Relaxed structures from a DFT study of these cases:
- an inhibitor layer of (3-aminopropyl)triethoxysilane (bound by APTES → SiC7H18NO2* + C2H5O*) on bare W(110)
- a full inhibitor layer of (3-aminopropyl)triethoxysilane (bound by APTES → SiC7H18NO2* + C2H5O*) on bare W(110)

They can include metastable forms and reference structures, such as a clean host or a free molecule. Learned potentials proposed many of the starting structures, and made any amorphous part.

A slab (C9H23NO3SiW84), relaxed in r2SCAN+rVV10 with the first 42 atoms held:
121
Lattice="12.9382 0 0 -5.9863 11.47 0 0 0 27.5" pbc="T T F"
W 3.862 0.273 6
W 11.586 0.819 6
W 6.373 1.365 6
W 1.159 1.912 6
W 8.883 2.458 6
W 3.669 3.004 6
W -1.545 3.55 6
W 6.179 4.096 6
W 0.965 4.643 6
W 8.69 5.189 6
W 3.476 5.735 6
W -1.738 6.281 6
W 5.986 6.827 6
W 0.772 7.374 6
W 8.497 7.92 6
W 3.283 8.466 6
W -1.931 9.012 6
W 5.793 9.558 6
W 0.579 10.104 6
W -4.635 10.651 6
W 3.09 11.197 6
W 0 0 8.235
W 7.724 0.546 8.235
W 2.51 1.092 8.235
W 10.235 1.639 8.235
W 5.021 2.185 8.235
W -0.193 2.731 8.235
W 7.531 3.277 8.235
W 2.317 3.823 8.235
W 10.042 4.37 8.235
W 4.828 4.916 8.235
W -0.386 5.462 8.235
W 7.338 6.008 8.235
W 2.124 6.554 8.235
W -3.09 7.101 8.235
W 4.635 7.647 8.235
W -0.579 8.193 8.235
W 7.145 8.739 8.235
W 1.931 9.285 8.235
W -3.283 9.832 8.235
W 4.441 10.378 8.235
W -0.772 10.924 8.235
W 3.861 0.279 10.467
W 11.578 0.83 10.481
W 6.371 1.362 10.465
W 1.155 1.905 10.474
W 8.882 2.464 10.479
W 3.67 3.004 10.468
W -1.536 3.553 10.467
W 6.181 4.096 10.477
W 0.96 4.631 10.475
W 8.691 5.189 10.486
W 3.475 5.733 10.462
W -1.739 6.283 10.472
W 5.991 6.846 10.466
W 0.777 7.371 10.467
W 8.494 7.919 10.467
W 3.291 8.479 10.477
W -1.927 9.016 10.471
W 5.798 9.571 10.488
W 0.579 10.101 10.471
W -4.631 10.638 10.468
W 3.09 11.195 10.466
W 7.719 0.555 12.631
W 2.514 1.1 12.632
W 10.23 1.646 12.593
W 5.03 2.195 12.643
W 2.326 3.828 12.61
W 4.819 4.906 12.626
W -0.415 5.491 12.611
W 7.355 6.017 12.649
W 2.114 6.559 12.645
W -3.037 7.158 12.622
W 4.626 7.607 12.584
W 1.927 9.279 12.622
W -3.264 9.848 12.613
W -0.756 10.933 12.638
W 0.028 0.007 12.661
W 7.489 3.217 12.655
W 10.049 4.421 12.666
W -0.561 8.205 12.65
W 7.16 8.69 12.742
W -0.205 2.727 12.771
W 4.419 10.369 12.753
O 8.292 4.564 14.071
Si 6.429 10.45 14.869
N -0.165 3.148 15.05
O 6.961 8.807 14.96
O 4.72 10.276 14.956
H -0.787 3.954 15.105
H 0.761 3.495 15.292
H 6.74 6.826 15.32
H 1.273 1.187 15.5
C 8.176 4.606 15.512
H 8.506 0.168 15.611
H 11.518 1.574 15.564
H 5.301 7.767 15.643
H 7.106 4.564 15.738
H 3.128 9.212 15.665
H 8.536 2.51 15.798
H 8.579 5.575 15.824
C 6.392 7.76 15.764
H 9.982 3.521 15.899
C -0.583 2.11 16.021
C 3.81 9.984 16.037
C 8.921 3.467 16.15
C 0.565 1.159 16.336
C 3.063 11.22 16.463
C 7.034 11.192 16.512
H -5.075 10.561 16.845
H 9.73 0.51 16.853
H -0.952 2.582 16.94
H 4.392 9.565 16.864
H 1.104 1.508 17.223
H 8.814 3.519 17.236
C 6.818 7.862 17.209
H 2.338 10.967 17.24
H 7.907 7.87 17.286
H 6.259 11.136 17.288
H 6.434 8.759 17.696
H 6.438 6.994 17.754
